Relaxed point defects in CaZnInAu4 (I-4m2)

Each is one defect in a periodic cell, named by the atoms that it adds and removes. Nearby atoms may have rearranged, and its site needn't be the most stable one. Unless it was free, the lattice is the bulk crystal's, which may come from another functional.

One interstitial H atom (Au20Ca5HIn5Zn5), relaxed in r2SCAN with the lattice free:
36
Lattice="3.7066 3.8338 8.3985 3.7303 10.8273 3.082 -14.3855 -14.6325 -6.0959" pbc="T T T"
Au -12.961 -13.054 -3.295
Au -8.666 -6.06 -2.895
Zn -10.785 -7.426 -1.735
In -7.1 -3.732 -1.578
Au -9.275 -9.359 -0.356
Au -9.184 -5.032 -0.228
Au -2.234 -2.142 -0.164
Ca -7.016 -0.144 -0.116
Au -4.804 1.947 -0.07
Au -5.066 -2.412 0.052
Au -1.939 2.337 0.285
Zn -7.166 -3.75 1.177
In -3.419 -0.026 1.317
Zn 0.145 3.68 1.494
Au -8.582 -8.65 2.388
Au -8.457 -5.8 2.501
Au -5.525 -1.356 2.73
Ca -3.399 3.59 2.831
Au -1.222 5.644 2.798
Au -1.39 1.322 2.905
Au 1.583 5.856 2.89
In -6.941 -3.58 3.915
Zn -3.563 0.068 4.079
In 0.152 3.618 4.262
Au -2.146 -1.909 5.321
Au -2.055 2.246 5.525
Au 2.316 5.057 5.488
Au -1.91 5.104 5.602
Au 2.4 9.335 5.623
Ca 0.249 7.235 5.757
Zn -0.227 3.442 7.025
In 3.828 7.448 7.118
H 1.864 5.093 7.214
Ca 3.678 3.806 8.364
Ca 3.832 10.973 8.621
Au 6.043 13.04 8.587
